Relaxed surfaces of Li5C12Ga2 (P-3m1)

Miller indices refer to the conventional cell with roughly a = 4.3 Å, c = 24.1 Å. A slab's termination, or an adsorbate's site, needn't be the most stable one. Unless it was free, the lattice is the bulk crystal's, which may come from another functional.

A (0001) slab (24 C, 4 Ga and 10 Li atoms), relaxed in r2SCAN+rVV10 with the first 20 atoms held:
38
Lattice="4.2997 0 0 -2.1498 3.7236 0 0 0 36.4905" pbc="T T F"
Li 0 0 12.471
C 1.435 0 14.284
C 2.865 0 14.284
C -0.717 1.242 14.284
C 0.717 1.242 14.284
C -1.433 2.481 14.284
C 1.433 2.481 14.284
Li 0 0 16.091
C 1.433 0 17.911
C 2.866 0 17.911
C -0.717 1.241 17.911
C 0.717 1.241 17.911
C -1.433 2.482 17.911
C 1.433 2.482 17.911
Li 0 2.482 20.015
Li 2.15 1.241 21.28
Ga 0 0 21.921
Ga 0 2.482 22.85
Li 2.15 1.241 23.799
Li 0 0 24.738
C 1.433 0 7.011
C 2.867 0 7.011
C -0.716 1.241 7.011
C 0.716 1.241 7.011
C -1.433 2.483 7.011
C 1.433 2.483 7.011
Li 0 0 8.846
C 1.435 0 10.668
C 2.865 0 10.668
C -0.717 1.242 10.668
C 0.717 1.242 10.668
C -1.433 2.481 10.668
C 1.433 2.481 10.668
Li 0 2.482 25.646
Ga 2.15 1.241 26.544
Ga 0 0 27.579
Li 0 2.482 28.16
Li 2.15 1.241 29.257

A (10-12) slab (72 C, 12 Ga and 30 Li atoms), relaxed in r2SCAN+rVV10 with the first 46 atoms held:
114
Lattice="4.2997 0 0 0 25.6401 0 0 0 24.617" pbc="T T F"
C 0.716 1.961 10.325
C 3.583 1.961 10.325
C 1.433 23.77 10.461
C 2.867 23.77 10.461
C 0.717 19.94 10.593
C 3.582 19.94 10.593
C 1.433 16.108 10.728
C 2.866 16.108 10.728
Li 0 7.956 10.848
Li 2.15 12.524 10.938
Li 0 17.85 11.257
C 1.433 1.601 11.514
C 2.866 1.601 11.514
Ga 2.15 5.799 11.49
C 0.717 23.41 11.646
C 3.582 23.41 11.646
Ga 0 10.661 11.669
C 1.435 19.579 11.782
C 2.865 19.579 11.782
C 0.717 15.747 11.916
C 3.583 15.747 11.916
Li 0 3.614 12.125
Li 2.15 8.494 12.309
Li 0 21.314 12.309
Li 0 13.373 12.493
C 0.717 1.24 12.701
C 3.583 1.24 12.701
C 1.435 23.049 12.835
C 2.865 23.049 12.835
Ga 0 6.327 12.948
C 0.717 19.218 12.971
C 3.582 19.218 12.971
Ga 2.15 11.189 13.127
C 1.433 15.387 13.103
C 2.866 15.387 13.103
Li 0 24.778 13.36
Li 2.15 4.464 13.68
Li 0 9.031 13.769
C 1.433 0.88 13.889
C 2.866 0.88 13.889
C 0.717 22.688 14.024
C 3.582 22.688 14.024
C 1.433 18.858 14.156
C 2.867 18.858 14.156
C 0.716 15.026 14.292
C 3.583 15.026 14.292
Li 2.15 19.071 6.536
Li 2.15 23.269 6.688
Li 2.15 8.363 6.857
Li 0 13.357 7
C 1.494 21.264 7.192
C 2.806 21.264 7.192
Li 2.15 4.399 7.292
Li 0 10.456 7.333
C 0.668 17.643 7.371
C 3.632 17.643 7.371
Li 2.15 1.11 7.536
Ga 2.15 12.208 8.097
C 0.694 3.175 8.167
C 3.606 3.175 8.167
Ga 0 7.891 8.202
C 1.488 24.728 8.23
C 2.812 24.728 8.23
C 0.706 20.785 8.284
C 3.593 20.785 8.284
C 1.433 17.01 8.404
C 2.866 17.01 8.404
Li 2.15 14.764 8.845
Li 0 5.155 9.127
C 1.425 2.492 9.211
C 2.875 2.492 9.211
Ga 2.15 7.086 9.298
C 0.708 24.231 9.327
C 3.592 24.231 9.327
C 1.437 20.352 9.424
C 2.863 20.352 9.424
Ga 0 12.08 9.464
C 0.719 16.508 9.542
C 3.581 16.508 9.542
Li 2.15 9.934 9.612
Li 2.15 7.054 15.005
C 0.719 0.48 15.075
C 3.581 0.48 15.075
Ga 0 4.908 15.153
C 1.437 22.276 15.193
C 2.863 22.276 15.193
Ga 2.15 9.902 15.319
C 0.708 18.397 15.29
C 3.592 18.397 15.29
C 1.425 14.496 15.406
C 2.875 14.496 15.406
Li 0 11.833 15.49
Li 2.15 2.224 15.772
C 1.433 25.618 16.213
C 2.866 25.618 16.213
C 0.706 21.843 16.333
C 3.593 21.843 16.333
Ga 0 9.097 16.415
C 1.488 17.9 16.387
C 2.812 17.9 16.387
Ga 2.15 4.779 16.52
C 0.694 13.813 16.45
C 3.606 13.813 16.45
Li 2.15 15.878 17.081
C 0.668 24.985 17.246
C 3.632 24.985 17.246
Li 0 6.531 17.284
Li 2.15 12.589 17.325
C 1.494 21.364 17.425
C 2.806 21.364 17.425
Li 0 3.631 17.617
Li 2.15 8.625 17.76
Li 2.15 19.359 17.929
Li 2.15 23.557 18.081

A (11-20) slab (120 C, 20 Ga and 50 Li atoms), relaxed in r2SCAN+rVV10 with the first 90 atoms held:
190
Lattice="7.4473 0 0 0 24.5348 0 0 0 26.959" pbc="T T F"
Li 0 0 11.33
Li 0 3.62 11.33
Li 2.482 7.545 11.33
Li 4.965 8.809 11.33
Ga 0 9.451 11.33
Ga 2.482 10.38 11.33
Li 4.965 11.329 11.33
Li 0 12.267 11.33
Li 2.482 13.206 11.33
Ga 4.965 14.155 11.33
Ga 0 15.084 11.33
Li 2.482 15.725 11.33
Li 4.965 16.99 11.33
Li 0 20.915 11.33
C 1.242 1.813 12.047
C 3.724 1.813 12.045
C 6.205 1.813 12.047
C 1.241 5.441 12.047
C 3.724 5.441 12.046
C 6.206 5.441 12.046
C 1.242 19.094 12.046
C 3.723 19.094 12.046
C 6.206 19.094 12.047
C 1.242 22.722 12.047
C 3.724 22.722 12.045
C 6.205 22.722 12.047
C 0 1.813 12.764
C 2.481 1.813 12.762
C 4.966 1.813 12.762
C 0 5.441 12.763
C 2.482 5.441 12.763
C 4.965 5.441 12.763
C 0 19.094 12.763
C 2.482 19.094 12.763
C 4.965 19.094 12.763
C 0 22.722 12.764
C 2.481 22.722 12.762
C 4.966 22.722 12.762
Li 3.724 0 13.48
Li 3.724 3.62 13.48
Li 6.206 7.545 13.48
Li 1.241 8.809 13.48
Ga 3.724 9.451 13.48
Ga 6.206 10.38 13.48
Li 1.241 11.329 13.48
Li 3.724 12.267 13.48
Li 6.206 13.206 13.48
Ga 1.241 14.155 13.48
Ga 3.724 15.084 13.48
Li 6.206 15.725 13.48
Li 1.241 16.99 13.48
Li 3.724 20.915 13.48
C 0 1.813 14.195
C 2.481 1.813 14.197
C 4.966 1.813 14.197
C 0 5.441 14.196
C 2.482 5.441 14.196
C 4.965 5.441 14.196
C 0 19.094 14.196
C 2.482 19.094 14.196
C 4.965 19.094 14.196
C 0 22.722 14.195
C 2.481 22.722 14.197
C 4.966 22.722 14.197
C 1.242 1.813 14.912
C 3.724 1.813 14.914
C 6.205 1.813 14.912
C 1.241 5.441 14.912
C 3.724 5.441 14.913
C 6.206 5.441 14.913
C 1.242 19.094 14.913
C 3.723 19.094 14.913
C 6.206 19.094 14.912
C 1.242 22.722 14.912
C 3.724 22.722 14.914
C 6.205 22.722 14.912
Li 0 0 15.629
Li 0 3.62 15.629
Li 2.482 7.545 15.629
Li 4.965 8.809 15.629
Ga 0 9.451 15.629
Ga 2.482 10.38 15.629
Li 4.965 11.329 15.629
Li 0 12.267 15.629
Li 2.482 13.206 15.629
Ga 4.965 14.155 15.629
Ga 0 15.084 15.629
Li 2.482 15.725 15.629
Li 4.965 16.99 15.629
Li 0 20.915 15.629
Li 4.93 23.687 6.421
C 6.211 23.692 8.028
C 3.711 23.702 8.112
C 1.245 0.63 8.162
C 3.722 0.638 8.177
C 6.209 0.612 8.224
C 1.247 23.747 8.177
Li 3.727 5.603 8.252
Li 3.612 18.469 8.375
Li 6.303 19.578 8.386
C 0.009 23.13 8.546
C 4.958 23.121 8.542
C 2.492 1.226 8.575
C 4.967 1.19 8.635
C 7.437 1.211 8.589
C 2.48 23.147 8.587
C 2.495 1.788 9.898
C 4.959 1.774 9.918
C 7.442 1.781 9.896
C 4.959 5.533 9.858
C 7.445 5.487 9.867
C 2.492 5.551 9.857
C 2.476 18.962 9.875
C 4.962 18.992 9.867
C 0.007 19.075 9.866
C 0.003 22.69 9.889
C 2.488 22.654 9.912
C 4.954 22.661 9.896
C 1.249 1.854 10.608
C 3.718 1.866 10.613
C 6.201 1.863 10.618
C 1.244 5.491 10.569
C 3.725 5.516 10.6
C 6.203 5.478 10.569
C 1.242 19.045 10.578
C 3.715 19.019 10.591
C 6.212 19.054 10.587
C 1.247 22.632 10.621
C 3.727 22.618 10.615
C 6.197 22.646 10.614
C 3.723 1.633 16.346
C 1.241 5.627 16.331
C 3.731 5.592 16.337
C 6.207 5.612 16.339
C 6.212 18.939 16.332
C 1.245 18.959 16.341
C 3.722 18.995 16.34
C 1.249 1.738 16.391
C 6.198 1.721 16.391
C 6.199 22.639 16.392
C 1.24 22.679 16.39
C 3.719 22.652 16.36
C 2.49 5.745 17.018
C 4.971 5.712 17.035
C 7.446 5.756 17.028
C 0.01 18.832 17.034
C 2.482 18.904 17.046
C 4.966 18.87 17.025
C 2.501 1.5 17.071
C 4.944 1.466 17.063
C 7.446 1.744 17.092
C 4.943 22.55 17.098
C 2.492 22.63 17.096
C 7.443 22.605 17.097
Ga 6.306 10.274 17.683
Li 5.972 13.085 17.748
Ga 1.163 14.383 17.777
Ga 3.734 14.931 17.798
Li 1.302 9.208 17.948
Ga 3.854 9.868 17.878
Li 6.311 15.925 18.017
Li 3.695 0.074 18.104
Li 3.093 12.36 18.05
Li 3.628 21.536 18.348
C 2.49 6.083 18.424
C 7.445 6.112 18.43
C 0.017 18.517 18.443
C 4.974 18.611 18.447
C 4.978 5.985 18.453
C 2.476 18.724 18.479
C 6.214 6.225 19.126
C 1.253 6.396 19.097
Ga 0.526 11.613 19.135
C 6.202 18.226 19.108
C 3.718 6.074 19.159
C 1.244 18.47 19.157
C 3.752 18.733 19.198
Li 2.738 7.747 19.87
Ga 7.185 13.96 19.907
Ga 4.73 14.224 19.933
Li 4.641 16.949 19.857
Li 7.348 7.669 20.01
Ga 2.639 10.516 19.979
Li 5.219 11.501 20.041
Li 0.136 17.004 20.147
Li 2.241 4.98 20.162
Li 5.329 19.607 20.262
Li 2.29 13.315 20.608
Li 5.031 5.947 20.664
Li 2.432 18.755 20.704

A (01-13) slab (96 C, 16 Ga and 40 Li atoms), relaxed in r2SCAN+rVV10 with the first 53 atoms held:
152
Lattice="4.2997 0 0 -2.1498 26.9582 0 0 0 27.428" pbc="T T F"
C 1.435 1.65 11.362
C 2.865 1.65 11.362
Ga 2.15 10.144 11.586
C -1.433 24.793 11.734
C 1.433 24.793 11.734
Ga 2.15 15.454 11.896
Li 0 0 12.113
C 1.433 5.98 12.118
C 2.867 5.98 12.118
C -0.717 20.978 12.109
C 0.717 20.978 12.109
Ga 0 11.504 12.331
C 0.717 2.165 12.493
C 3.582 2.165 12.493
Ga 0 16.814 12.641
C -0.715 25.308 12.865
C 0.715 25.308 12.865
Li 2.15 12.882 13.067
C 0.716 6.494 13.248
C 3.583 6.494 13.248
C -1.433 21.492 13.238
C 1.433 21.492 13.238
Li 0 8.924 13.505
Li 2.15 17.912 13.504
C 1.433 2.678 13.62
C 2.867 2.678 13.62
Li 2.15 23.663 13.613
Li 0 14.251 13.808
Li 2.15 4.838 14.002
C -1.433 25.823 13.995
C 1.433 25.823 13.995
Li 2.15 10.589 14.111
Li 0 19.577 14.11
C 1.433 7.009 14.378
C 2.866 7.009 14.378
C -0.716 22.007 14.368
C 0.716 22.007 14.368
Li 2.15 15.619 14.549
C 0.715 3.193 14.751
C 3.584 3.193 14.751
Ga 0 11.687 14.975
C -0.717 26.336 15.123
C 0.717 26.336 15.123
Ga 0 16.997 15.285
Li 2.15 1.543 15.502
C 0.717 7.523 15.507
C 3.583 7.523 15.507
C -1.433 22.521 15.498
C 1.433 22.521 15.498
Ga 2.15 13.047 15.72
C 1.433 3.708 15.882
C 2.867 3.708 15.882
Ga 2.15 18.357 16.03
Li 2.15 9.18 6.376
Li 2.15 14.161 6.429
Li 0 16.697 6.788
Li 0 25.909 6.8
Li 2.15 1.909 7.003
Li 0 11.602 7.009
C -1.502 24.023 6.968
C 1.502 24.023 6.968
C 1.495 4.023 7.619
C 2.805 4.023 7.619
C 0.68 0.403 7.868
C 3.619 0.403 7.868
Ga 0 8.953 7.858
Li 2.15 6.493 7.972
Ga 0 14.11 8
C -0.714 23.936 8.144
C 0.714 23.936 8.144
Ga 2.15 16.24 8.167
C -0.717 17.72 8.564
C 0.717 17.72 8.564
C 0.71 4.564 8.684
C 3.59 4.564 8.684
C 1.426 0.734 9.036
C 2.873 0.734 9.036
Ga 2.15 9.533 9.081
C -1.429 18.845 9.105
C 1.429 18.845 9.105
C -1.433 24.072 9.379
C 1.433 24.072 9.379
Li 2.15 13.788 9.608
Li 0 11.265 9.719
C 1.435 5.052 9.829
C 2.865 5.052 9.829
Li 0 22.13 9.765
Li 0 16.125 9.891
C -0.716 19.754 9.965
C 0.716 19.754 9.965
C 0.719 1.162 10.205
C 3.581 1.162 10.205
Li 0 3.311 10.487
Li 0 8.534 10.551
C -0.712 24.371 10.577
C 0.712 24.371 10.577
Li 2.15 17.686 10.74
C 0.714 5.519 10.982
C 3.586 5.519 10.982
C -1.431 20.461 10.986
C 1.431 20.461 10.986
Li 0 13.969 11.195
C -1.436 26.851 16.256
C 1.436 26.851 16.256
Li 0 14.618 16.506
C 1.432 8.061 16.624
C 2.868 8.061 16.624
C -0.713 23.008 16.631
C 0.713 23.008 16.631
Li 2.15 10.71 16.696
C 0.712 4.137 17.036
C 3.588 4.137 17.036
Li 2.15 20.902 17.047
Li 0 25.214 17.102
C 1.431 0.391 17.408
C 2.869 0.391 17.408
Li 0 18.403 17.439
Li 0 12.353 17.501
C 0.715 8.797 17.629
C 3.585 8.797 17.629
Li 0 6.394 17.837
Li 2.15 16.057 17.777
C -1.435 23.504 17.775
C 1.435 23.504 17.775
C 1.433 4.449 18.23
C 2.867 4.449 18.23
C 1.43 9.743 18.45
C 2.87 9.743 18.45
C 0.723 0.829 18.574
C 3.576 0.829 18.574
C -0.709 10.895 18.918
C 0.709 10.895 18.918
Ga 2.15 18.877 18.858
C -0.708 24.002 18.912
C 0.708 24.002 18.912
Ga 2.15 12.523 19.032
Ga 0 14.533 19.229
Ga 0 20.163 19.426
C 0.714 4.595 19.465
C 3.586 4.595 19.465
C 1.47 1.167 19.74
C 2.83 1.167 19.74
Li 0 17.205 19.921
C -1.495 24.514 19.992
C 1.495 24.514 19.992
Li 2.15 22.109 20.083
Li 0 12.136 20.514
C 1.502 4.513 20.64
C 2.797 4.513 20.64
Li 2.15 26.631 20.61
Li 0 2.623 20.808
Li 2.15 14.733 20.777

A (10-13) slab (96 C, 16 Ga and 40 Li atoms), relaxed in r2SCAN+rVV10 with the first 57 atoms held:
152
Lattice="4.2997 0 0 2.1498 26.9582 0 0 0 27.4442" pbc="T T F"
Li 4.3 1.723 11.291
Li 2.15 10.711 11.292
C 2.867 26.252 11.548
C 5.733 26.252 11.548
C 1.433 14.292 11.558
C 2.866 14.292 11.558
Ga 4.3 8.768 11.77
C 3.582 18.108 11.93
C 5.017 18.108 11.93
Li 2.15 24.081 11.924
Li 2.15 6.536 12.118
Li 4.3 15.948 12.312
C 2.867 21.922 12.305
C 5.732 21.922 12.305
Ga 4.3 4.303 12.465
C 3.583 13.777 12.688
C 5.017 13.777 12.688
C 3.583 25.738 12.678
C 5.016 25.738 12.678
Li 2.15 2.36 12.944
Li 4.3 11.348 12.945
C 1.435 17.593 13.061
C 2.865 17.593 13.061
Ga 2.15 9.099 13.285
C 3.582 21.408 13.433
C 5.017 21.408 13.433
Li 4.3 6.875 13.636
C 1.433 13.263 13.817
C 2.866 13.263 13.817
Li 4.3 19.243 13.812
C 2.866 25.223 13.808
C 5.733 25.223 13.808
Li 2.15 4.653 13.988
C 3.582 17.078 14.192
C 5.017 17.078 14.192
Ga 4.3 2.429 14.34
C 2.865 20.893 14.564
C 5.734 20.893 14.564
Li 2.15 0.18 14.679
Li 4.3 9.168 14.68
C 3.583 12.749 14.947
C 5.016 12.749 14.947
C 3.583 24.709 14.937
C 5.017 24.709 14.937
Ga 2.15 7.225 15.159
C 1.433 16.565 15.319
C 2.867 16.565 15.319
Li 4.3 22.538 15.313
Li 4.3 4.993 15.507
Li 2.15 14.405 15.701
C 3.582 20.379 15.694
C 5.017 20.379 15.694
Ga 2.15 2.76 15.854
C 1.433 12.234 16.077
C 2.867 12.234 16.077
C 2.866 24.195 16.067
C 5.733 24.195 16.067
Li 2.15 18.75 6.525
Li 2.15 7.236 6.693
Li 2.15 3.476 6.839
Li 4.3 22.322 6.887
Li 4.3 25.167 7.017
C 1.502 16.69 7.296
C 2.797 16.69 7.296
C 0.681 2.081 7.54
C 3.618 2.081 7.54
Li 4.3 11.991 7.464
C 3.637 20.163 7.457
C 4.963 20.163 7.457
Li 4.3 9.081 7.661
C 2.84 23.839 7.734
C 5.759 23.839 7.734
Ga 4.3 6.415 7.863
C 3.592 16.054 8.28
C 5.007 16.054 8.28
C 1.43 1.17 8.359
C 2.869 1.17 8.359
Ga 2.15 10.738 8.467
C 2.866 19.696 8.575
C 5.734 19.696 8.575
Li 4.3 3.771 8.759
Ga 2.15 5.614 8.923
C 3.572 23.43 8.891
C 5.028 23.43 8.891
C 1.434 15.441 9.348
C 2.866 15.441 9.348
C 0.722 0.453 9.367
C 3.578 0.453 9.367
Li 2.15 13.129 9.588
C 3.584 19.145 9.687
C 5.015 19.145 9.687
Li 2.15 8.329 9.772
Ga 4.3 10.595 9.856
C 2.869 22.959 10.041
C 5.731 22.959 10.041
C 3.585 14.848 10.445
C 5.014 14.848 10.445
Li 2.15 20.808 10.386
C 3.586 26.806 10.448
C 5.013 26.806 10.448
Li 4.3 6.123 10.499
C 2.863 18.617 10.804
C 5.736 18.617 10.804
Ga 2.15 4.092 10.963
C 3.586 22.45 11.183
C 5.013 22.45 11.183
Li 2.15 9.666 16.382
C 3.587 16.058 16.45
C 5.013 16.058 16.45
Li 4.3 1.236 16.601
Ga 4.3 7.4 16.62
C 2.862 19.941 16.845
C 5.737 19.941 16.845
C 3.583 11.582 17.134
C 5.016 11.582 17.134
Li 2.15 5.544 17.24
C 3.582 23.714 17.223
C 5.018 23.714 17.223
C 1.428 15.451 17.552
C 2.871 15.451 17.552
Li 2.15 17.686 17.815
Ga 2.15 1.266 18.003
C 3.583 19.605 18.032
C 5.016 19.605 18.032
Li 2.15 25.484 18.121
Li 4.3 3.48 18.222
C 1.42 10.875 18.162
C 2.88 10.875 18.162
C 2.869 23.222 18.366
C 5.73 23.222 18.366
C 3.585 14.714 18.552
C 5.014 14.714 18.552
Ga 4.3 6.189 18.809
Li 2.15 8.405 18.962
C 3.601 9.978 19.02
C 4.999 9.978 19.02
Ga 4.3 0.968 19.342
C 2.862 19.426 19.265
C 5.737 19.426 19.265
C 1.486 13.858 19.38
C 2.813 13.858 19.38
C 3.634 22.708 19.457
C 4.966 22.708 19.457
Li 4.3 12.215 19.81
Ga 2.15 5.489 19.908
Li 2.15 2.731 20.314
Li 4.3 8.63 20.313
Li 4.3 26.613 20.277
C 3.655 19.466 20.439
C 4.944 19.466 20.439
Li 2.15 21.371 20.627
Li 4.3 4.933 21.224

A (10-13) slab (96 C, 16 Ga and 40 Li atoms), relaxed in r2SCAN+rVV10 with the first 55 atoms held:
152
Lattice="4.2997 0 0 2.1498 26.9582 0 0 0 27.4677" pbc="T T F"
Ga 2.15 7.058 11.326
C 3.584 25.522 11.55
C 5.015 25.522 11.55
Li 4.3 4.809 11.665
Li 2.15 13.797 11.666
C 0.717 2.38 11.923
C 3.583 2.38 11.923
C 1.433 17.378 11.933
C 2.866 17.378 11.933
Ga 4.3 11.854 12.145
Li 4.3 0.209 12.298
C 3.582 21.194 12.305
C 5.017 21.194 12.305
Li 2.15 9.622 12.493
Li 4.3 19.034 12.687
C 2.867 25.008 12.68
C 5.732 25.008 12.68
Ga 4.3 7.389 12.84
C 1.433 1.866 13.053
C 2.866 1.866 13.053
C 3.583 16.863 13.062
C 5.017 16.863 13.062
Li 2.15 5.446 13.319
Li 4.3 14.434 13.32
C 2.865 20.679 13.436
C 5.734 20.679 13.436
Ga 2.15 12.185 13.66
C 3.582 24.494 13.808
C 5.017 24.494 13.808
Li 4.3 9.961 14.011
C 0.717 1.351 14.183
C 3.583 1.351 14.183
C 1.433 16.349 14.192
C 2.866 16.349 14.192
Li 4.3 22.329 14.187
Li 2.15 7.739 14.363
C 3.582 20.164 14.567
C 5.017 20.164 14.567
Ga 4.3 5.515 14.715
C 2.865 23.979 14.939
C 5.734 23.979 14.939
Li 2.15 3.266 15.054
Li 4.3 12.254 15.055
C 1.433 0.837 15.312
C 2.867 0.837 15.312
C 3.583 15.835 15.322
C 5.016 15.835 15.322
Ga 2.15 10.311 15.534
C 2.867 19.651 15.694
C 5.732 19.651 15.694
Li 4.3 25.624 15.687
Li 4.3 8.079 15.882
Li 2.15 17.491 16.076
C 3.582 23.465 16.069
C 5.017 23.465 16.069
Li 2.15 3.038 6.762
Li 2.15 6.169 6.895
Li 4.3 21.216 6.899
Li 2.15 10.089 6.975
Li 2.15 21.901 7.088
C 1.494 0.887 7.232
C 2.806 0.887 7.232
Li 4.3 25.311 7.226
C 0.694 4.819 7.635
C 3.606 4.819 7.635
C 2.835 19.996 7.739
C 5.765 19.996 7.739
Li 4.3 14.975 7.808
C 3.625 23.201 7.802
C 4.974 23.201 7.802
Li 4.3 12.046 7.957
C 0.71 0.245 8.235
C 3.589 0.245 8.235
Ga 4.3 9.331 8.173
C 1.423 4.131 8.665
C 2.876 4.131 8.665
C 3.577 19.217 8.687
C 5.023 19.217 8.687
Ga 2.15 13.783 8.823
Li 4.3 6.596 8.949
C 2.864 22.855 8.988
C 5.735 22.855 8.988
Ga 2.15 8.52 9.225
C 3.586 26.62 9.318
C 5.013 26.62 9.318
C 0.717 3.508 9.735
C 3.582 3.508 9.735
C 2.869 18.548 9.726
C 5.73 18.548 9.726
Li 2.15 16.237 9.874
Li 2.15 11.327 10.073
C 3.583 22.316 10.106
C 5.016 22.316 10.106
Ga 4.3 13.553 10.19
C 2.866 26.065 10.431
C 5.734 26.065 10.431
C 1.436 2.933 10.826
C 2.864 2.933 10.826
Li 4.3 9.076 10.809
C 3.586 17.933 10.816
C 5.014 17.933 10.816
Li 2.15 23.929 10.782
C 2.863 21.743 11.196
C 5.737 21.743 11.196
Ga 2.15 5.855 16.219
C 0.713 0.334 16.442
C 3.587 0.334 16.442
C 1.436 15.27 16.424
C 2.864 15.27 16.424
Li 2.15 12.847 16.692
Li 4.3 3.979 16.821
C 3.588 19.126 16.805
C 5.012 19.126 16.805
Ga 4.3 10.425 17.1
C 2.864 22.871 17.161
C 5.736 22.871 17.161
C 3.583 14.678 17.512
C 5.016 14.678 17.512
Li 2.15 8.584 17.594
C 3.58 26.743 17.567
C 5.019 26.743 17.567
Li 4.3 6.305 17.948
C 2.87 18.545 17.906
C 5.729 18.545 17.906
C 3.591 22.256 18.22
C 5.008 22.256 18.22
Ga 2.15 4.265 18.278
C 1.423 14.043 18.582
C 2.877 14.043 18.582
C 2.869 26.086 18.624
C 5.73 26.086 18.624
Li 4.3 1.449 18.728
C 3.583 17.88 18.954
C 5.016 17.88 18.954
Ga 4.3 8.81 19.224
C 2.807 21.625 19.233
C 5.792 21.625 19.233
Li 2.15 11.782 19.289
C 3.61 13.195 19.484
C 4.99 13.195 19.484
C 3.634 25.31 19.545
C 4.966 25.31 19.545
Ga 4.3 4.058 19.572
Li 2.15 6.576 19.852
C 1.479 17.103 19.883
C 2.821 17.103 19.883
Li 2.15 19.64 19.968
Li 2.15 23.737 20.114
Ga 2.15 9.404 20.309
Li 4.3 15.481 20.34
Li 4.3 11.64 20.636
Li 2.15 3.285 20.819

A (10-11) slab (72 C, 12 Ga and 30 Li atoms), relaxed in r2SCAN+rVV10 with the first 47 atoms held:
114
Lattice="4.2997 0 0 2.1498 24.8157 0 0 0 26.1415" pbc="T T F"
C 0.717 0.489 10.89
C 3.582 0.489 10.89
C 3.583 17.947 11.027
C 5.016 17.947 11.027
Li 4.3 11.011 11.23
C 0.717 4.075 11.433
C 3.583 4.075 11.433
C 3.582 21.533 11.57
C 5.017 21.533 11.57
Li 2.15 6.156 11.749
Ga 4.3 13.796 11.653
C 1.433 0.303 12.114
C 2.867 0.303 12.114
Ga 2.15 8.958 12.174
C 2.866 17.761 12.255
C 5.733 17.761 12.255
Li 4.3 19.56 12.528
Li 2.15 11.753 12.598
C 1.433 3.889 12.66
C 2.867 3.889 12.66
C 2.865 21.347 12.799
C 5.734 21.347 12.799
Li 2.15 14.244 12.976
Li 4.3 23.14 13.071
Li 4.3 7.22 13.165
C 0.715 0.116 13.343
C 3.584 0.116 13.343
Li 4.3 9.711 13.544
C 3.583 17.574 13.482
C 5.017 17.574 13.482
Li 2.15 1.903 13.614
C 0.716 3.703 13.887
C 3.583 3.703 13.887
Ga 4.3 12.505 13.968
C 3.582 21.161 14.027
C 5.017 21.161 14.027
Li 4.3 15.308 14.393
Ga 2.15 7.668 14.489
C 3.582 24.746 14.571
C 5.017 24.746 14.571
C 2.866 17.388 14.708
C 5.733 17.388 14.708
Li 2.15 10.452 14.911
C 1.433 3.516 15.115
C 2.866 3.516 15.115
C 2.867 20.975 15.252
C 5.732 20.975 15.252
Li 4.3 18.84 6.045
Li 2.15 20.638 6.869
Li 2.15 24.276 7.236
C 2.845 18.771 7.413
C 5.754 18.771 7.413
Li 2.15 5.651 7.794
Li 4.3 3.072 7.989
C 2.812 22.383 8.014
C 5.787 22.383 8.014
C 0.662 1.098 8.55
C 3.638 1.098 8.55
C 3.573 18.39 8.591
C 5.027 18.39 8.591
Ga 4.3 6.889 8.69
Li 4.3 11.982 8.854
C 0.706 4.863 9.087
C 3.594 4.863 9.087
Li 4.3 14.714 9.121
C 3.59 22.054 9.166
C 5.009 22.054 9.166
Li 2.15 8.688 9.266
C 1.442 0.765 9.7
C 2.858 0.765 9.7
C 2.869 18.143 9.797
C 5.73 18.143 9.797
C 1.431 4.395 10.242
C 2.868 4.395 10.242
Ga 2.15 13.328 10.209
C 2.865 21.774 10.353
C 5.734 21.774 10.353
Li 2.15 15.996 10.81
Ga 4.3 8.355 10.872
Ga 2.15 13.021 15.415
Li 4.3 5.671 15.779
Ga 4.3 8.378 15.776
C 2.865 24.587 15.801
C 5.735 24.587 15.801
C 3.577 17.21 15.927
C 5.023 17.21 15.927
Li 4.3 11.212 16.266
C 0.719 3.424 16.353
C 3.581 3.424 16.353
C 3.592 20.827 16.464
C 5.008 20.827 16.464
C 3.59 24.457 17.014
C 5.009 24.457 17.014
Li 2.15 8.639 17.248
C 2.832 17.086 17.151
C 5.767 17.086 17.151
C 1.417 3.378 17.595
C 2.883 3.378 17.595
C 2.811 20.725 17.658
C 5.788 20.725 17.658
Ga 2.15 11.943 17.758
Ga 4.3 7.289 18.12
Ga 4.3 13.258 18.054
C 2.813 24.376 18.209
C 5.786 24.376 18.209
Li 4.3 16.072 18.287
Li 2.15 18.708 18.358
Li 2.15 5.261 18.786
Li 4.3 10.342 18.779
C 0.709 3.38 18.851
C 3.59 3.38 18.851
Li 2.15 22.382 18.914
Li 4.3 1.348 19.174
Li 2.15 3.082 20.255
